Relaxed structures from a DFT study of a neutral Be atom on Ga's site in clean GaAs(001)-β2(2×4)

They can include metastable forms and reference structures, such as a clean host or a free molecule. Learned potentials proposed many of the starting structures, and made any amorphous part.

A slab (As88BeGa75H24, net moment 1 μB), relaxed in r2SCAN+rVV10 with the first 56 atoms held:
188
Lattice="15.9741 0 0 0 15.9741 0 0 0 27.5" pbc="T T F"
H 0.833 0 6
H 3.16 0 6
H 7.154 0 6
H 8.82 0 6
H 11.147 0 6
H 15.141 0 6
H 3.16 3.994 6
H 4.827 3.994 6
H 7.154 3.994 6
H 11.147 3.994 6
H 12.814 3.994 6
H 15.141 3.994 6
H 0.833 7.987 6
H 3.16 7.987 6
H 7.154 7.987 6
H 8.82 7.987 6
H 11.147 7.987 6
H 15.141 7.987 6
H 3.16 11.981 6
H 4.827 11.981 6
H 7.154 11.981 6
H 11.147 11.981 6
H 12.814 11.981 6
H 15.141 11.981 6
As 1.997 0 6.994
As 5.99 0 6.994
As 9.984 0 6.994
As 13.977 0 6.994
As 1.997 3.994 6.994
As 5.99 3.994 6.994
As 9.984 3.994 6.994
As 13.977 3.994 6.994
As 1.997 7.987 6.994
As 5.99 7.987 6.994
As 9.984 7.987 6.994
As 13.977 7.987 6.994
As 1.997 11.981 6.994
As 5.99 11.981 6.994
As 9.984 11.981 6.994
As 13.977 11.981 6.994
Ga 1.997 1.997 8.406
Ga 5.99 1.997 8.406
Ga 9.984 1.997 8.406
Ga 13.977 1.997 8.406
Ga 1.997 5.99 8.406
Ga 5.99 5.99 8.406
Ga 9.984 5.99 8.406
Ga 13.977 5.99 8.406
Ga 1.997 9.984 8.406
Ga 5.99 9.984 8.406
Ga 9.984 9.984 8.406
Ga 13.977 9.984 8.406
Ga 1.997 13.977 8.406
Ga 5.99 13.977 8.406
Ga 9.984 13.977 8.406
Ga 13.977 13.977 8.406
As 0.015 2.028 9.822
As 4.007 1.961 9.823
As 8.012 2.021 9.824
As 12.004 1.973 9.824
As 0.02 5.975 9.808
As 4.015 6.028 9.802
As 8.003 5.968 9.803
As 12.001 6.03 9.81
As 4.007 9.944 9.823
As 12.004 9.929 9.823
As 0.016 9.986 9.821
As 8.012 10.004 9.824
As 0.019 13.959 9.806
As 4.014 14.017 9.802
As 8.002 13.952 9.802
As 11.999 14.02 9.806
Ga 0.032 0 11.219
Ga 4.018 4.009 11.188
Ga 8.092 4.008 11.247
Ga 12.077 4.01 11.209
Ga 8.048 7.971 11.222
Ga 0.074 11.98 11.224
Ga 4.024 11.994 11.183
Ga 8.087 11.993 11.244
Ga 12.033 11.981 11.168
Ga 8.041 15.959 11.215
Ga 12.079 0.001 11.273
Ga 0.028 4.01 11.261
Ga 4.068 7.971 11.277
Ga 12.117 7.971 11.307
Ga 15.966 7.971 11.259
Ga 4.075 15.961 11.273
As 2.047 4.037 12.618
As 6.042 3.994 12.575
As 10.088 4.035 12.623
As 2.039 7.947 12.641
As 10.051 7.946 12.642
As 2.055 12.01 12.622
As 6.042 11.979 12.577
As 10.082 12.009 12.626
As 14.027 11.983 12.581
As 2.045 15.945 12.641
As 10.042 15.944 12.642
As 14.055 -0.001 12.69
As 14.03 4.146 12.668
As 6.07 7.981 12.663
As 6.071 15.972 12.665
As 14.055 7.846 12.769
Ga 2.071 2.024 13.973
Ga 6.05 2.032 14.029
Ga 10.024 2.022 13.976
Ga 14.034 2.099 13.978
Ga 6.05 5.953 14.032
Ga 2.072 9.993 13.976
Ga 6.049 10.013 14.03
Ga 10.025 9.991 13.978
Ga 14.034 9.974 13.977
Ga 6.051 13.94 14.027
Be 14.034 5.947 14.072
Ga 1.931 5.971 14.138
Ga 10.165 5.97 14.14
Ga 14.036 13.927 14.074
Ga 1.982 13.959 14.114
Ga 10.116 13.957 14.116
As 12.003 2.043 15.346
As 0.094 2.054 15.344
As 0.094 10.022 15.345
As 12.004 10.01 15.349
As 4.047 2.051 15.413
As 8.051 2.059 15.416
As 4.031 5.934 15.421
As 8.068 5.926 15.423
As 4.048 10.031 15.415
As 8.051 10.04 15.417
As 4.047 13.922 15.43
As 8.053 13.914 15.433
As 12.24 5.955 15.479
As 15.833 5.952 15.478
As 12.113 13.947 15.587
As 15.961 13.942 15.586
Ga 4.032 0.005 16.72
Ga 8.064 0.004 16.715
Ga 4.028 7.982 16.722
Ga 8.066 7.982 16.715
Ga 12.285 0.129 16.804
Ga 15.786 0.132 16.795
Ga 12.292 8.056 16.767
Ga 15.777 8.062 16.757
Ga 12.216 3.92 16.907
Ga 15.854 3.921 16.913
Ga 4.095 3.995 16.935
Ga 8.003 3.995 16.945
Ga 12.201 11.846 16.95
Ga 4.1 11.973 16.937
Ga 8 11.972 16.946
Ga 15.871 11.848 16.954
As 6.049 0.004 18.047
As 6.049 7.986 18.045
As 1.944 0.015 18.065
As 10.149 0.016 18.065
As 1.931 7.989 18.052
As 10.16 7.99 18.053
As 14.039 0.726 18.407
As 14.034 3.253 18.442
As 2.045 3.988 18.354
As 10.054 3.99 18.359
As 14.038 8.678 18.378
As 2.058 11.965 18.369
As 10.042 11.966 18.374
As 6.047 3.987 18.474
As 14.034 11.203 18.466
As 6.047 11.971 18.48
Ga 2.655 1.867 19.431
Ga 9.439 1.868 19.432
Ga 2.643 6.127 19.404
Ga 9.45 6.128 19.407
Ga 2.653 9.828 19.429
Ga 9.441 9.829 19.43
Ga 2.643 14.116 19.411
Ga 9.452 14.117 19.413
Ga 6.046 1.782 19.711
Ga 6.047 6.198 19.698
Ga 6.046 9.759 19.712
Ga 6.048 14.188 19.698
As 4.103 1.248 21.22
As 7.989 1.248 21.221
As 4.097 6.717 21.202
As 7.996 6.717 21.204
As 4.101 9.223 21.22
As 7.99 9.224 21.221
As 4.099 14.714 21.204
As 7.995 14.714 21.206

A slab (As88BeGa75H24, net moment 1 μB), relaxed in r2SCAN+rVV10 with the first 56 atoms held:
188
Lattice="15.9741 0 0 0 15.9741 0 0 0 27.5" pbc="T T F"
H 0.833 0 6
H 3.16 0 6
H 7.154 0 6
H 8.82 0 6
H 11.147 0 6
H 15.141 0 6
H 3.16 3.994 6
H 4.827 3.994 6
H 7.154 3.994 6
H 11.147 3.994 6
H 12.814 3.994 6
H 15.141 3.994 6
H 0.833 7.987 6
H 3.16 7.987 6
H 7.154 7.987 6
H 8.82 7.987 6
H 11.147 7.987 6
H 15.141 7.987 6
H 3.16 11.981 6
H 4.827 11.981 6
H 7.154 11.981 6
H 11.147 11.981 6
H 12.814 11.981 6
H 15.141 11.981 6
As 1.997 0 6.994
As 5.99 0 6.994
As 9.984 0 6.994
As 13.977 0 6.994
As 1.997 3.994 6.994
As 5.99 3.994 6.994
As 9.984 3.994 6.994
As 13.977 3.994 6.994
As 1.997 7.987 6.994
As 5.99 7.987 6.994
As 9.984 7.987 6.994
As 13.977 7.987 6.994
As 1.997 11.981 6.994
As 5.99 11.981 6.994
As 9.984 11.981 6.994
As 13.977 11.981 6.994
Ga 1.997 1.997 8.406
Ga 5.99 1.997 8.406
Ga 9.984 1.997 8.406
Ga 13.977 1.997 8.406
Ga 1.997 5.99 8.406
Ga 5.99 5.99 8.406
Ga 9.984 5.99 8.406
Ga 13.977 5.99 8.406
Ga 1.997 9.984 8.406
Ga 5.99 9.984 8.406
Ga 9.984 9.984 8.406
Ga 13.977 9.984 8.406
Ga 1.997 13.977 8.406
Ga 5.99 13.977 8.406
Ga 9.984 13.977 8.406
Ga 13.977 13.977 8.406
As 0.018 2.017 9.815
As 4.006 1.958 9.823
As 8.011 2.022 9.823
As 12 1.955 9.816
As 0.017 5.988 9.811
As 4.014 6.033 9.803
As 8.003 5.969 9.803
As 12.002 6.046 9.812
As 4.007 9.948 9.823
As 12.001 9.945 9.82
As 0.02 10 9.817
As 8.013 10.006 9.824
As 0.016 13.947 9.812
As 4.015 14.013 9.803
As 8.003 13.951 9.804
As 12.003 14.001 9.814
Ga 0.075 4.008 11.224
Ga 4.025 4.01 11.182
Ga 8.088 4.01 11.243
Ga 12.033 4.006 11.166
Ga 8.049 7.973 11.224
Ga 4.018 11.994 11.19
Ga 8.093 11.992 11.249
Ga 12.074 11.975 11.209
Ga 0.032 15.964 11.218
Ga 8.042 15.96 11.215
Ga 4.068 7.976 11.279
Ga 12.115 7.991 11.306
Ga 15.969 7.991 11.257
Ga 0.032 11.976 11.26
Ga 4.076 15.959 11.272
Ga 12.08 15.961 11.272
As 2.056 4.032 12.622
As 6.042 3.995 12.576
As 10.082 4.031 12.625
As 14.028 4.03 12.579
As 2.039 7.965 12.644
As 10.052 7.965 12.645
As 2.047 12.004 12.621
As 6.043 11.98 12.575
As 10.089 12.003 12.627
As 2.045 15.94 12.64
As 10.043 15.939 12.642
As 6.071 7.986 12.664
As 14.03 11.865 12.663
As 14.056 15.94 12.689
As 6.071 15.969 12.665
As 14.056 8.096 12.763
Ga 2.078 2.015 13.972
Ga 6.051 2.03 14.026
Ga 10.021 2.014 13.974
Ga 14.036 2.046 13.998
Ga 6.051 5.956 14.029
Ga 14.036 6 14.049
Ga 2.022 10.003 14.01
Ga 6.05 10.017 14.031
Ga 10.073 10 14.014
Be 14.032 10.025 13.988
Ga 6.052 13.938 14.029
Ga 1.978 5.982 14.116
Ga 10.123 5.98 14.118
Ga 1.977 13.95 14.113
Ga 10.122 13.949 14.117
Ga 14.038 13.872 14.051
As 12.134 10.027 15.246
As 15.938 10.038 15.243
As 0.101 2.048 15.346
As 11.999 2.036 15.349
As 4.05 2.048 15.415
As 8.05 2.056 15.416
As 4.046 5.938 15.43
As 8.055 5.93 15.431
As 4.037 10.037 15.408
As 8.062 10.044 15.411
As 4.045 13.919 15.428
As 8.056 13.912 15.432
As 12.121 5.974 15.582
As 15.954 5.97 15.581
As 12.122 13.938 15.58
As 15.955 13.934 15.58
Ga 4.034 -0.001 16.72
Ga 8.065 -0.001 16.714
Ga 4.03 7.995 16.722
Ga 8.066 7.994 16.715
Ga 12.286 0.112 16.8
Ga 15.789 0.116 16.79
Ga 12.294 8.152 16.767
Ga 15.776 8.156 16.757
Ga 12.201 3.881 16.945
Ga 4.101 3.99 16.936
Ga 8.001 3.99 16.945
Ga 12.22 11.812 16.907
Ga 15.854 11.815 16.912
Ga 4.097 11.97 16.936
Ga 8.004 11.97 16.946
Ga 15.873 3.884 16.95
As 6.051 0 18.047
As 1.931 8.014 18.048
As 6.049 7.991 18.045
As 10.161 8.014 18.049
As 1.945 0.012 18.064
As 10.152 0.013 18.064
As 14.041 0.71 18.404
As 2.059 3.982 18.367
As 10.044 3.984 18.372
As 14.039 8.696 18.407
As 2.046 11.959 18.351
As 10.057 11.96 18.357
As 14.036 3.236 18.464
As 6.048 3.983 18.479
As 14.035 11.22 18.472
As 6.048 11.968 18.475
Ga 2.661 1.854 19.439
Ga 9.437 1.855 19.44
Ga 2.635 6.143 19.395
Ga 9.46 6.144 19.397
Ga 2.662 9.844 19.431
Ga 9.434 9.845 19.432
Ga 2.639 14.103 19.399
Ga 9.459 14.104 19.402
Ga 6.048 1.773 19.714
Ga 6.048 6.2 19.695
Ga 6.048 9.764 19.714
Ga 6.049 14.18 19.694
As 4.107 1.232 21.226
As 7.99 1.232 21.227
As 4.093 6.721 21.193
As 8.001 6.721 21.195
As 4.104 9.228 21.223
As 7.99 9.228 21.224
As 4.096 14.698 21.195
As 8.001 14.698 21.197

A slab (As88BeGa75H24, net moment 1 μB), relaxed in r2SCAN+rVV10 with the first 56 atoms held:
188
Lattice="15.9741 0 0 0 15.9741 0 0 0 27.5" pbc="T T F"
H 0.833 0 6
H 3.16 0 6
H 7.154 0 6
H 8.82 0 6
H 11.147 0 6
H 15.141 0 6
H 3.16 3.994 6
H 4.827 3.994 6
H 7.154 3.994 6
H 11.147 3.994 6
H 12.814 3.994 6
H 15.141 3.994 6
H 0.833 7.987 6
H 3.16 7.987 6
H 7.154 7.987 6
H 8.82 7.987 6
H 11.147 7.987 6
H 15.141 7.987 6
H 3.16 11.981 6
H 4.827 11.981 6
H 7.154 11.981 6
H 11.147 11.981 6
H 12.814 11.981 6
H 15.141 11.981 6
As 1.997 0 6.994
As 5.99 0 6.994
As 9.984 0 6.994
As 13.977 0 6.994
As 1.997 3.994 6.994
As 5.99 3.994 6.994
As 9.984 3.994 6.994
As 13.977 3.994 6.994
As 1.997 7.987 6.994
As 5.99 7.987 6.994
As 9.984 7.987 6.994
As 13.977 7.987 6.994
As 1.997 11.981 6.994
As 5.99 11.981 6.994
As 9.984 11.981 6.994
As 13.977 11.981 6.994
Ga 1.997 1.997 8.406
Ga 5.99 1.997 8.406
Ga 9.984 1.997 8.406
Ga 13.977 1.997 8.406
Ga 1.997 5.99 8.406
Ga 5.99 5.99 8.406
Ga 9.984 5.99 8.406
Ga 13.977 5.99 8.406
Ga 1.997 9.984 8.406
Ga 5.99 9.984 8.406
Ga 9.984 9.984 8.406
Ga 13.977 9.984 8.406
Ga 1.997 13.977 8.406
Ga 5.99 13.977 8.406
Ga 9.984 13.977 8.406
Ga 13.977 13.977 8.406
As 0.018 2.017 9.815
As 4.006 1.959 9.823
As 8.011 2.021 9.822
As 12 1.956 9.816
As 0.019 5.974 9.806
As 4.014 6.032 9.803
As 8.007 5.985 9.809
As 11.996 6.047 9.812
As 4.007 9.948 9.824
As 12.002 9.946 9.819
As 0.019 10.001 9.816
As 8.013 10.004 9.827
As 8.007 13.938 9.81
As 0.019 13.957 9.807
As 4.014 14.013 9.803
As 11.996 14.003 9.813
Ga 0.079 4.002 11.231
Ga 4.03 4.009 11.183
Ga 8.087 4.014 11.235
Ga 12.021 4.007 11.166
Ga 0.03 7.982 11.231
Ga 0.073 11.984 11.235
Ga 4.037 11.994 11.191
Ga 11.981 11.977 11.208
Ga 0.036 15.968 11.223
Ga 8.043 15.954 11.208
Ga 4.086 7.975 11.277
Ga 8.087 7.983 11.252
Ga 12.027 7.993 11.308
Ga 8.128 11.982 11.272
Ga 4.08 15.959 11.272
Ga 12.069 15.962 11.272
As 2.06 4.03 12.625
As 6.045 3.998 12.576
As 10.076 4.043 12.626
As 14.024 4.016 12.575
As 2.049 7.956 12.642
As 2.06 12.013 12.623
As 6.055 11.971 12.576
As 14.019 11.992 12.576
As 2.048 15.941 12.642
As 10.038 15.927 12.642
As 6.081 7.993 12.664
As 14.044 7.978 12.685
As 10.042 8.091 12.73
As 10.08 11.872 12.711
As 6.074 15.967 12.662
As 14.053 15.954 12.685
Ga 2.081 2.015 13.979
Ga 6.053 2.029 14.021
Ga 10.018 2.013 13.966
Ga 14.032 2.046 14.006
Ga 6.059 5.963 14.026
Ga 2.081 10.002 13.984
Be 10.018 10.001 13.978
Ga 13.975 10.032 14.034
Ga 6.06 13.932 14.024
Ga 14.025 5.949 14.08
Ga 1.987 5.975 14.122
Ga 10.108 6.029 14.081
Ga 6.106 10.016 14.053
Ga 10.109 13.9 14.078
Ga 14.028 13.92 14.079
Ga 1.986 13.957 14.12
As 11.993 2.036 15.349
As 0.086 10.034 15.338
As 8.18 10.046 15.319
As 11.862 10.022 15.254
As 0.101 2.047 15.35
As 4.054 2.047 15.415
As 8.051 2.056 15.412
As 4.052 5.938 15.432
As 8.06 5.941 15.429
As 4.068 10.034 15.408
As 4.052 13.919 15.429
As 8.061 13.905 15.426
As 12.096 5.973 15.577
As 15.959 5.959 15.585
As 12.097 13.937 15.574
As 15.96 13.94 15.586
Ga 4.039 -0.001 16.721
Ga 4.038 7.995 16.725
Ga 8.071 8.037 16.672
Ga 8.068 15.968 16.702
Ga 12.277 0.109 16.799
Ga 15.791 0.121 16.802
Ga 15.781 8.117 16.799
Ga 12.261 8.157 16.751
Ga 12.191 3.882 16.947
Ga 4.106 3.99 16.936
Ga 8.003 3.997 16.933
Ga 12.185 11.806 16.891
Ga 8.011 11.924 16.896
Ga 4.105 11.969 16.935
Ga 15.876 3.875 16.964
Ga 15.865 11.853 16.96
As 6.057 0 18.043
As 6.065 7.999 18.032
As 1.95 0.012 18.068
As 10.146 0.009 18.062
As 1.943 8.003 18.066
As 10.146 8.005 18.051
As 14.033 0.708 18.405
As 2.066 3.979 18.373
As 10.039 3.983 18.372
As 14.01 8.697 18.385
As 14.008 11.217 18.447
As 2.06 11.964 18.367
As 10.042 11.96 18.353
As 14.028 3.235 18.466
As 6.055 3.984 18.475
As 6.065 11.961 18.456
Ga 2.668 1.851 19.445
Ga 9.438 1.852 19.438
Ga 2.648 6.133 19.41
Ga 9.455 6.141 19.403
Ga 2.664 9.841 19.443
Ga 9.436 9.842 19.431
Ga 2.648 14.11 19.411
Ga 9.454 14.099 19.399
Ga 6.056 1.774 19.71
Ga 6.061 6.207 19.682
Ga 6.053 9.765 19.705
Ga 6.06 14.172 19.681
As 4.119 1.23 21.227
As 7.992 1.231 21.226
As 4.114 6.722 21.195
As 7.999 6.723 21.201
As 4.116 9.228 21.226
As 7.99 9.23 21.224
As 4.113 14.696 21.197
As 8.001 14.697 21.196
